Relaxed structures from a DFT study of Sb on B's site in Al7BN8 (Cm)

They can include metastable forms and reference structures, such as a clean host or a free molecule. Learned potentials proposed many of the starting structures, and made any amorphous part.

A periodic cell (Al42B5N48Sb, charge +1, net moment 1 μB), relaxed in DD-RSH-CAM:
96
Lattice="9.7657 0 0.0055 4.8829 -9.1373 0.0027 -0.0177 0 -10.5579" pbc="T T T"
Al 5.007 -6.081 -10.539
N 12.905 -6.096 -10.537
Al 9.89 -3.057 -10.537
N 8.022 -3.042 -10.54
Al 0.004 0 -10.549
N 3.119 0 -10.503
Al 5.01 -0.001 -10.543
Al 7.371 -7.558 -9.742
N 10.402 -7.585 -9.684
Al 12.258 -7.59 -9.686
Al 2.489 -1.58 -9.745
N 5.52 -1.553 -9.688
Al 7.376 -1.548 -9.69
N 5.49 -7.631 -9.615
Al 2.487 -4.626 -9.647
N 10.371 -4.595 -9.621
N 5.488 -4.543 -9.623
Al 7.37 -4.511 -9.643
N 10.373 -1.507 -9.613
N 8.077 -7.304 -8.001
N 3.198 -1.838 -8.006
Al 4.827 -7.549 -7.876
Al 9.957 -7.53 -7.905
Al 4.942 -4.592 -7.852
Al 5.076 -1.61 -7.909
Al 9.71 -1.589 -7.874
N 12.71 -7.496 -7.804
N 3.033 -4.795 -7.792
Al 9.826 -4.546 -7.85
N 7.915 -4.343 -7.787
N 7.828 -1.641 -7.807
Sb 2.537 -0.001 -7.099
N 5.353 -9.136 -6.985
N 5.538 -6.107 -6.99
N 10.606 -6.053 -6.982
B 12.209 -6.093 -6.99
Al 7.371 -5.928 -6.974
Al 2.489 -3.21 -6.978
N 5.724 -3.087 -6.986
B 7.327 -3.045 -6.992
N 10.422 -3.03 -6.989
N 5.428 -0.001 -7.005
Al 7.331 0 -6.97
N 12.752 -6.101 -5.392
N 7.87 -3.037 -5.394
Al 4.878 -6.097 -5.268
N 7.999 -6.092 -5.252
N 3.116 -3.046 -5.255
Al 9.761 -3.041 -5.265
Al 9.885 -6.081 -5.243
Al 5.002 -3.058 -5.246
Al -0.005 0 -5.175
Al 4.961 0 -5.194
N 7.91 0 -5.223
N 3.056 0 -5.109
Al 2.496 -4.553 -4.36
N 5.498 -4.601 -4.357
Al 7.378 -4.585 -4.357
N 10.381 -4.536 -4.354
N 5.483 -7.6 -4.341
N 10.382 -7.608 -4.33
Al 12.246 -7.623 -4.331
Al 7.362 -7.526 -4.262
Al 2.48 -1.611 -4.265
N 5.499 -1.53 -4.333
Al 7.364 -1.515 -4.333
N 10.367 -1.538 -4.339
Al 4.956 -7.624 -2.552
Al 9.851 -7.589 -2.552
Al 4.965 -4.564 -2.58
Al 9.848 -4.575 -2.577
Al 4.968 -1.549 -2.556
N 12.81 -7.746 -2.503
N 7.93 -7.457 -2.468
N 7.93 -4.688 -2.53
N 3.047 -4.45 -2.533
N 3.047 -1.679 -2.471
Al 9.839 -1.514 -2.55
N 7.928 -1.391 -2.505
N 5.717 -6.088 -1.732
B 7.357 -6.064 -1.713
N 10.444 -6.076 -1.712
Al 12.279 -6.087 -1.699
B 2.474 -3.073 -1.716
N 5.561 -3.061 -1.716
Al 7.396 -3.05 -1.702
N 10.6 -3.05 -1.729
N 0.68 0 -1.705
Al 2.515 0 -1.689
N 5.713 0 -1.74
B 7.352 0 -1.719
N 7.873 -6.038 -0.17
N 2.991 -3.1 -0.174
N 7.895 0 -0.133
Al 9.775 -6.076 -0.008
Al 4.892 -3.063 -0.011

A periodic cell (Al42B5N48Sb), relaxed in DD-RSH-CAM:
96
Lattice="9.7657 0 0.0055 4.8829 -9.1373 0.0027 -0.0177 0 -10.5579" pbc="T T T"
Al 4.912 -9.123 -10.535
Al 9.91 -9.128 -10.535
Al 5.009 -6.065 -10.526
N 12.905 -6.071 -10.526
Al 4.844 -3.03 -10.518
N 8.054 -3.038 -10.533
Al 9.923 -3.045 -10.54
N 3.132 -0.014 -10.483
Al 7.378 -7.571 -9.711
N 10.387 -7.569 -9.668
Al 12.253 -7.569 -9.672
Al 2.541 -1.645 -9.743
N 5.605 -1.517 -9.721
Al 7.428 -1.529 -9.689
N 5.496 -7.614 -9.604
Al 2.537 -4.56 -9.615
N 10.405 -4.574 -9.616
N 5.5 -4.534 -9.621
Al 7.377 -4.496 -9.626
N 10.41 -1.494 -9.605
N 3.46 -2.43 -8.362
Al 5.079 -1.686 -7.963
Al 9.914 -7.57 -7.887
Al 4.808 -7.507 -7.865
N 8.007 -7.387 -7.921
Al 4.879 -4.518 -7.864
Al 9.751 -1.55 -7.86
N 12.688 -7.532 -7.798
Al 9.858 -4.542 -7.845
N 7.951 -4.356 -7.779
N 7.873 -1.646 -7.8
N 2.989 -4.916 -7.745
Sb 2.507 -0.04 -7.078
N 5.334 -9.058 -6.967
N 5.518 -6.055 -6.993
N 10.569 -6.089 -6.976
B 12.19 -6.141 -6.995
Al 7.351 -5.926 -6.965
Al 2.532 -3.243 -7.042
N 5.794 -3.09 -6.966
B 7.358 -3.054 -6.982
N 10.458 -3.01 -6.992
N 5.407 -0.052 -7.016
Al 7.322 -0.029 -6.971
N 12.745 -6.117 -5.373
N 7.903 -3.028 -5.373
Al 4.871 -6.074 -5.268
N 3.13 -3.025 -5.292
Al 5.02 -3.042 -5.256
Al 9.788 -3.024 -5.269
Al 4.868 -9.103 -5.171
Al 9.829 -9.136 -5.195
N 12.781 -9.133 -5.212
N 7.988 -6.072 -5.236
Al 9.872 -6.078 -5.239
N 7.932 -9.076 -5.082
Al 2.504 -4.546 -4.39
N 10.388 -4.529 -4.363
N 5.477 -7.573 -4.326
N 10.376 -7.604 -4.325
Al 12.24 -7.618 -4.319
N 5.504 -4.582 -4.348
Al 7.383 -4.566 -4.345
Al 2.493 -1.579 -4.296
N 5.505 -1.521 -4.325
Al 7.37 -1.51 -4.325
N 10.376 -1.51 -4.35
Al 7.356 -7.501 -4.24
Al 9.849 -4.563 -2.584
N 3.051 -4.452 -2.575
Al 4.968 -4.543 -2.57
Al 9.848 -1.499 -2.557
N 12.813 -7.735 -2.491
Al 4.96 -7.608 -2.539
Al 9.852 -7.578 -2.546
N 7.933 -4.679 -2.515
N 3.053 -1.657 -2.507
Al 4.973 -1.542 -2.548
N 7.936 -1.379 -2.497
N 7.932 -7.442 -2.442
B 2.48 -3.075 -1.758
N 10.591 -3.039 -1.756
N 5.574 -9.126 -1.698
N 10.604 -9.119 -1.734
B 12.249 -9.117 -1.709
N 5.721 -6.074 -1.717
B 7.361 -6.057 -1.691
N 10.448 -6.061 -1.708
Al 12.285 -6.064 -1.693
N 5.561 -3.048 -1.69
Al 7.397 -3.037 -1.683
Al 2.528 -0.002 -1.68
N 2.973 -3.104 -0.298
N 12.805 -9.109 -0.128
N 7.886 -6.036 -0.135
Al 9.792 -6.052 0.005

A periodic cell (Al42B5N48Sb, charge -1, net moment 1 μB), relaxed in DD-RSH-CAM:
96
Lattice="9.7657 0 0.0055 4.8829 -9.1373 0.0027 -0.0177 0 -10.5579" pbc="T T T"
Al 9.763 -6.06 -10.551
Al 9.912 -3.055 -10.55
Al 4.906 -9.123 -10.55
Al 9.912 -9.126 -10.548
Al 5.005 -6.059 -10.528
N 12.899 -6.063 -10.519
Al 4.822 -3.016 -10.501
N 8.04 -3.045 -10.533
N 3.149 -0.008 -10.542
Al 7.375 -7.597 -9.713
N 10.389 -7.572 -9.666
Al 12.25 -7.565 -9.67
Al 2.523 -1.59 -9.704
N 5.603 -1.508 -9.713
Al 7.425 -1.531 -9.692
N 5.484 -7.611 -9.62
N 10.396 -4.579 -9.616
Al 2.529 -4.546 -9.609
N 5.491 -4.529 -9.619
Al 7.368 -4.503 -9.622
N 10.368 -1.508 -9.636
N 3.483 -2.451 -8.364
Al 9.911 -7.575 -7.879
Al 4.805 -7.508 -7.875
N 8.025 -7.361 -7.948
Al 4.869 -4.507 -7.863
Al 5.089 -1.675 -7.946
Al 9.732 -1.554 -7.881
N 12.686 -7.526 -7.799
Al 9.855 -4.545 -7.845
N 7.947 -4.359 -7.775
N 7.86 -1.654 -7.801
N 2.981 -4.913 -7.739
Sb 2.468 -0.094 -7.252
N 5.291 -9.069 -6.999
N 5.516 -6.054 -7.003
N 10.572 -6.087 -6.974
B 12.188 -6.139 -6.993
Al 7.355 -5.944 -6.963
Al 2.54 -3.231 -7.028
N 5.796 -3.093 -6.959
B 7.359 -3.059 -6.98
N 10.461 -3.005 -7.004
N 5.423 -0.048 -7.001
Al 7.33 -0.025 -6.961
N 12.754 -6.114 -5.374
N 7.913 -3.031 -5.375
Al 4.879 -6.075 -5.273
N 3.138 -3.039 -5.28
Al 9.797 -3.023 -5.275
Al 4.905 -9.106 -5.189
Al 9.801 -9.135 -5.17
N 12.808 -9.134 -5.209
N 7.993 -6.07 -5.233
Al 9.876 -6.083 -5.238
Al 5.025 -3.041 -5.249
N 7.994 -9.083 -4.866
Al 2.508 -4.548 -4.382
N 10.392 -4.53 -4.364
N 10.376 -1.518 -4.352
N 5.478 -7.567 -4.329
N 10.406 -7.592 -4.323
Al 12.257 -7.621 -4.322
N 5.508 -4.583 -4.344
Al 7.387 -4.568 -4.345
Al 2.505 -1.569 -4.292
N 5.531 -1.532 -4.321
Al 7.384 -1.508 -4.327
Al 7.368 -7.512 -4.232
Al 9.842 -7.576 -2.558
Al 9.847 -4.565 -2.585
N 3.052 -4.464 -2.565
Al 4.966 -4.54 -2.565
Al 4.963 -1.545 -2.555
Al 9.854 -1.503 -2.563
N 12.82 -7.735 -2.488
Al 4.965 -7.603 -2.546
N 7.932 -4.664 -2.515
N 3.043 -1.7 -2.491
N 7.941 -1.379 -2.494
N 7.924 -7.4 -2.426
N 10.584 -3.045 -1.758
N 5.578 -9.125 -1.712
N 10.608 -9.119 -1.744
B 12.248 -9.116 -1.715
N 5.716 -6.068 -1.716
B 7.365 -6.058 -1.683
N 10.445 -6.064 -1.705
Al 12.283 -6.068 -1.688
B 2.48 -3.064 -1.744
N 5.552 -3.044 -1.679
Al 7.388 -3.033 -1.681
Al 2.536 -0.002 -1.719
N 2.954 -3.09 -0.277
N 12.8 -9.107 -0.132
N 7.878 -6.035 -0.129

A periodic cell (Al42B5N48Sb, charge -2), relaxed in DD-RSH-CAM:
96
Lattice="9.7657 0 0.0055 4.8829 -9.1373 0.0027 -0.0177 0 -10.5579" pbc="T T T"
Al 4.986 -6.058 -10.543
N 12.88 -6.086 -10.526
Al 4.806 -3.016 -10.512
N 8.02 -3.046 -10.537
Al 7.37 -7.612 -9.771
N 5.475 -7.616 -9.653
N 10.381 -7.591 -9.682
Al 12.237 -7.59 -9.688
Al 2.519 -1.549 -9.664
N 5.587 -1.504 -9.713
Al 7.412 -1.531 -9.7
N 10.354 -1.517 -9.661
Al 2.496 -4.58 -9.62
N 10.369 -4.599 -9.626
N 5.474 -4.528 -9.628
Al 7.352 -4.505 -9.626
N 3.486 -2.42 -8.311
N 8.029 -7.301 -8.04
Al 9.895 -7.577 -7.892
Al 4.781 -7.506 -7.91
Al 4.852 -4.489 -7.877
Al 9.839 -4.548 -7.856
Al 5.09 -1.659 -7.932
Al 9.724 -1.545 -7.908
N 12.66 -7.524 -7.814
N 2.966 -4.91 -7.754
N 7.938 -4.354 -7.78
N 7.841 -1.655 -7.809
Sb 2.441 -0.017 -7.252
N 5.221 -9.068 -7.046
N 5.505 -6.054 -7.03
N 10.564 -6.085 -6.99
B 12.177 -6.141 -7.012
Al 7.348 -5.954 -6.99
Al 2.53 -3.233 -7.024
N 5.798 -3.097 -6.965
B 7.357 -3.063 -6.991
N 10.453 -3.003 -7.022
N 5.397 -0.038 -6.964
Al 7.322 -0.025 -6.955
N 12.763 -6.121 -5.393
N 7.924 -3.046 -5.39
Al 4.885 -6.087 -5.295
N 7.994 -6.099 -5.255
Al 9.881 -6.09 -5.253
Al 5.031 -3.056 -5.258
N 3.138 -3.048 -5.277
Al 9.801 -3.031 -5.29
Al 4.915 -9.116 -5.226
N 7.932 -0.008 -5.213
Al 4.888 -0.012 -5.093
N 5.492 -7.583 -4.36
Al 2.511 -4.57 -4.378
N 5.51 -4.602 -4.357
Al 7.391 -4.58 -4.358
N 10.393 -4.536 -4.375
N 10.39 -1.525 -4.373
N 10.436 -7.573 -4.341
Al 12.268 -7.627 -4.332
N 5.566 -1.576 -4.332
Al 7.399 -1.525 -4.335
N 8.192 -9.133 -4.159
Al 7.379 -7.524 -4.205
Al 2.512 -1.614 -4.228
Al 4.979 -7.609 -2.565
Al 9.785 -7.603 -2.6
Al 9.836 -4.583 -2.591
N 3.048 -4.53 -2.566
Al 4.952 -4.545 -2.573
Al 4.909 -1.546 -2.591
Al 9.864 -1.519 -2.573
N 12.829 -7.756 -2.5
N 7.925 -4.624 -2.534
N 7.951 -1.383 -2.503
N 7.887 -7.283 -2.398
N 3.006 -1.858 -2.433
Al 2.586 -0.015 -1.882
N 5.604 -9.134 -1.757
N 10.603 -9.131 -1.769
N 10.562 -3.075 -1.751
B 12.249 -9.129 -1.741
N 5.691 -6.057 -1.723
N 10.427 -6.093 -1.721
Al 12.266 -6.109 -1.701
B 7.353 -6.036 -1.68
B 2.467 -3.095 -1.701
N 5.535 -3.039 -1.689
Al 7.372 -3.021 -1.692
N 2.936 -3.123 -0.224
N 12.805 -9.12 -0.149
N 7.858 -6.011 -0.137
N 3.157 -0.015 -0.072
Al 4.94 -9.134 -0.032
Al 9.91 -9.135 -0.022
Al 9.758 -6.079 -0.01
Al 9.912 -3.067 0.002

A periodic cell (Al42B5N48Sb, charge -3, net moment 1 μB), relaxed in DD-RSH-CAM:
96
Lattice="9.7657 0 0.0055 4.8829 -9.1373 0.0027 -0.0177 0 -10.5579" pbc="T T T"
Al 4.999 -6.061 -10.541
Al 9.725 -6.101 -10.546
N 12.891 -6.079 -10.522
N 8.021 -3.055 -10.53
Al 9.897 -3.076 -10.546
Al 4.796 -3.019 -10.495
N 5.48 -7.622 -9.651
Al 7.389 -7.602 -9.747
N 10.436 -7.611 -9.71
Al 12.27 -7.594 -9.689
Al 2.524 -1.548 -9.676
N 5.589 -1.504 -9.717
Al 7.41 -1.538 -9.696
Al 2.499 -4.574 -9.603
N 10.366 -4.61 -9.619
N 5.483 -4.534 -9.626
Al 7.365 -4.532 -9.615
N 10.365 -1.522 -9.649
N 3.491 -2.435 -8.361
N 8.199 -7.034 -8.209
Al 4.803 -7.529 -7.898
Al 9.922 -7.549 -7.92
Al 9.808 -4.589 -7.85
Al 4.857 -4.495 -7.874
Al 5.068 -1.641 -7.936
Al 9.714 -1.578 -7.897
N 12.676 -7.517 -7.812
N 7.912 -4.314 -7.758
N 7.823 -1.651 -7.814
N 2.977 -4.892 -7.74
Sb 7.247 -9.13 -7.116
N 5.123 -9.119 -7.029
N 5.514 -6.062 -7.029
N 10.605 -6.084 -6.973
B 12.191 -6.125 -7.004
Al 7.368 -5.974 -7.011
Al 2.52 -3.179 -7.032
N 5.776 -3.083 -6.965
B 7.34 -3.053 -7.001
N 10.431 -3.041 -7.021
N 5.388 -0.026 -6.965
Al 7.33 -0.018 -6.954
N 12.777 -6.124 -5.378
N 7.915 -3.035 -5.381
Al 4.894 -6.093 -5.295
N 8.006 -6.08 -5.259
Al 9.887 -6.088 -5.256
N 3.138 -3.063 -5.274
Al 5.024 -3.061 -5.259
Al 9.792 -3.041 -5.289
Al 4.887 -9.131 -5.214
N 7.905 -0.008 -5.195
Al 4.9 -0.01 -5.09
N 5.484 -7.595 -4.359
Al 2.511 -4.574 -4.38
N 5.51 -4.604 -4.355
Al 7.39 -4.576 -4.364
N 10.394 -4.539 -4.366
N 10.377 -1.535 -4.364
N 10.437 -7.568 -4.335
Al 12.267 -7.622 -4.321
Al 7.381 -7.542 -4.261
Al 2.508 -1.61 -4.256
N 5.561 -1.584 -4.329
Al 7.389 -1.53 -4.324
N 3.341 -0.004 -4.106
Al 4.984 -7.61 -2.564
Al 9.77 -7.606 -2.602
Al 9.827 -4.591 -2.585
N 3.04 -4.537 -2.565
Al 4.944 -4.545 -2.572
Al 4.891 -1.547 -2.594
Al 9.864 -1.528 -2.567
N 12.83 -7.759 -2.49
N 7.919 -4.614 -2.545
N 7.949 -1.386 -2.495
N 7.874 -7.274 -2.43
N 2.99 -1.874 -2.444
Al 2.593 -0.012 -1.905
N 0.725 -0.002 -1.76
N 5.722 0 -1.777
B 12.253 -9.136 -1.738
N 5.679 -6.057 -1.73
N 10.42 -6.1 -1.713
Al 12.26 -6.112 -1.689
B 7.353 -6.032 -1.698
B 2.462 -3.106 -1.708
N 10.552 -3.084 -1.745
N 5.526 -3.039 -1.684
Al 7.366 -3.025 -1.684
N 7.845 -6.01 -0.191
N 2.928 -3.129 -0.236
N 12.823 -9.132 -0.149
N 3.159 -0.013 -0.079
Al 0.072 -0.003 -0.03
Al 5.035 0 -0.03

A periodic cell (Al42B5N48Sb, charge -4), relaxed in DD-RSH-CAM:
96
Lattice="9.7657 0 0.0055 4.8829 -9.1373 0.0027 -0.0177 0 -10.5579" pbc="T T T"
Al 5.015 -6.058 -10.532
Al 9.677 -6.114 -10.464
N 12.905 -6.07 -10.501
N 8.022 -3.069 -10.504
Al 9.898 -3.081 -10.528
Al 4.797 -3.025 -10.471
Al 7.411 -7.583 -9.698
N 10.474 -7.635 -9.704
Al 12.294 -7.593 -9.672
Al 2.529 -1.556 -9.7
N 5.591 -1.505 -9.706
Al 7.411 -1.546 -9.674
N 5.494 -7.619 -9.636
Al 2.507 -4.559 -9.575
Al 7.391 -4.583 -9.571
N 10.379 -4.599 -9.604
N 5.496 -4.539 -9.609
N 10.377 -1.52 -9.632
N 8.373 -6.67 -8.408
N 3.487 -2.458 -8.401
Al 4.832 -7.542 -7.876
Al 9.916 -7.516 -7.927
Al 9.746 -4.648 -7.854
Al 4.864 -4.49 -7.859
Al 5.035 -1.623 -7.929
Al 9.715 -1.597 -7.873
N 12.697 -7.506 -7.795
N 7.815 -1.63 -7.799
N 2.989 -4.878 -7.713
N 7.873 -4.26 -7.706
Sb 7.233 -9.135 -7.022
N 5.524 -6.059 -7.02
B 12.204 -6.113 -6.985
Al 7.387 -6.006 -7.027
Al 2.504 -3.135 -7.029
N 10.407 -3.079 -7.015
B 7.322 -3.026 -6.986
N 0.218 -0.001 -7.017
N 5.37 -0.001 -6.958
N 10.633 -6.087 -6.946
N 5.751 -3.052 -6.949
Al 7.328 0 -6.945
N 12.788 -6.121 -5.353
N 7.904 -3.014 -5.354
Al 4.9 -6.091 -5.287
N 8.017 -6.064 -5.26
N 3.133 -3.072 -5.262
Al 9.782 -3.048 -5.283
Al 9.894 -6.083 -5.243
Al 5.012 -3.054 -5.246
Al -0.006 -0.001 -5.207
N 7.892 0 -5.177
Al 4.901 0 -5.075
N 5.479 -7.598 -4.353
Al 2.507 -4.571 -4.368
Al 7.389 -4.566 -4.366
N 10.439 -7.56 -4.313
Al 12.268 -7.613 -4.3
Al 7.383 -7.546 -4.289
N 5.508 -4.599 -4.348
N 10.391 -4.539 -4.343
Al 2.499 -1.591 -4.291
N 5.556 -1.578 -4.316
Al 7.384 -1.523 -4.302
N 10.361 -1.54 -4.349
N 3.357 0 -4.064
Al 4.981 -7.608 -2.557
Al 9.76 -7.595 -2.581
N 7.91 -4.601 -2.55
Al 9.817 -4.598 -2.56
N 3.029 -4.537 -2.553
Al 4.934 -4.541 -2.564
Al 4.876 -1.543 -2.585
Al 9.865 -1.53 -2.553
N 12.827 -7.756 -2.471
N 7.86 -7.261 -2.452
N 2.978 -1.876 -2.454
N 7.946 -1.383 -2.473
Al 2.596 0.001 -1.918
N 0.727 0 -1.752
N 5.722 -0.001 -1.767
N 5.659 -6.053 -1.736
N 10.403 -6.101 -1.666
Al 12.246 -6.109 -1.658
B 7.344 -6.026 -1.713
B 2.46 -3.11 -1.714
N 10.543 -3.085 -1.732
N 5.52 -3.037 -1.672
Al 7.363 -3.03 -1.661
B 7.373 -0.002 -1.724
N 7.813 -6.01 -0.248
N 2.93 -3.128 -0.248
N 3.163 -0.001 -0.072
N 7.956 -0.001 -0.136
Al 0.086 -0.001 -0.015
Al 5.045 -0.002 -0.02

A periodic cell (Al42B5N48Sb, charge -3, atomic moments summing to 0.5 μB), relaxed in r2SCAN:
96
Lattice="9.7657 0 0.0055 4.8829 -9.1373 0.0027 -0.0177 0 -10.5579" pbc="T T T"
Al 5.015 -6.06 -10.55
Al 9.678 -6.12 -10.489
N 12.907 -6.083 -10.525
N 8.011 -3.061 -10.522
Al 9.882 -3.079 -10.535
Al 4.842 -3.037 -10.547
N 5.482 -7.615 -9.653
Al 7.402 -7.603 -9.672
N 10.474 -7.636 -9.717
Al 12.298 -7.603 -9.691
Al 2.504 -1.529 -9.743
N 5.553 -1.525 -9.714
Al 7.389 -1.541 -9.692
Al 2.483 -4.606 -9.616
Al 7.384 -4.565 -9.597
N 10.368 -4.607 -9.619
N 5.486 -4.526 -9.621
N 10.362 -1.516 -9.646
N 8.371 -6.712 -8.36
N 3.317 -2.094 -8.202
Al 4.835 -7.561 -7.899
Al 9.954 -7.502 -7.933
Al 9.738 -4.648 -7.867
Al 4.925 -4.547 -7.854
Al 5.042 -1.586 -7.923
Al 9.691 -1.603 -7.893
N 12.709 -7.487 -7.813
N 3.033 -4.819 -7.766
N 7.794 -1.616 -7.82
N 7.861 -4.247 -7.734
Sb 7.256 -9.129 -7.13
N 10.276 -9.114 -6.962
Al 12.22 -9.119 -6.951
N 5.548 -6.095 -7.025
N 10.656 -6.058 -6.958
B 12.224 -6.083 -6.997
Al 7.401 -5.964 -7.027
Al 2.483 -3.162 -7.012
N 5.718 -3.054 -6.976
N 10.394 -3.077 -7.028
B 7.308 -3.009 -7.003
N 0.245 -0.015 -7.03
N 12.799 -6.098 -5.374
N 7.894 -3.011 -5.376
Al 4.91 -6.097 -5.293
N 8.019 -6.069 -5.271
Al 9.902 -6.075 -5.254
N 3.123 -3.057 -5.263
Al 5.002 -3.049 -5.258
Al 9.776 -3.044 -5.293
N 12.79 -9.128 -5.189
Al 0.007 -0.006 -5.217
Al 9.782 -9.126 -5.094
N 5.495 -7.601 -4.368
Al 2.506 -4.56 -4.366
N 5.51 -4.599 -4.37
Al 7.392 -4.56 -4.375
N 10.37 -1.542 -4.357
N 10.445 -7.553 -4.329
Al 12.276 -7.604 -4.319
Al 7.388 -7.522 -4.263
N 10.391 -4.53 -4.35
Al 2.496 -1.598 -4.269
N 5.555 -1.567 -4.342
Al 7.386 -1.515 -4.322
N 8.222 -9.132 -4.109
Al 4.981 -7.609 -2.571
Al 9.77 -7.592 -2.594
N 7.92 -4.596 -2.562
Al 9.824 -4.595 -2.567
Al 4.942 -4.544 -2.589
Al 4.883 -1.531 -2.609
Al 9.869 -1.529 -2.561
N 12.832 -7.749 -2.491
N 3.038 -4.529 -2.548
N 7.953 -1.384 -2.494
N 7.873 -7.263 -2.444
N 2.99 -1.868 -2.433
Al 7.479 -9.127 -1.917
N 5.609 -9.135 -1.757
N 5.664 -6.05 -1.751
N 5.717 -0.001 -1.781
N 10.405 -6.101 -1.678
Al 12.247 -6.115 -1.679
B 7.341 -6.029 -1.705
B 2.467 -3.112 -1.697
N 10.558 -3.082 -1.726
N 5.534 -3.034 -1.715
Al 7.375 -3.023 -1.689
B 7.367 -0.004 -1.742
N 7.809 -6.013 -0.228
N 2.963 -3.125 -0.185
N 7.943 -0.006 -0.151
N 8.037 -9.129 -0.085
Al 4.956 -9.136 -0.027
Al 5.03 -0.001 -0.033
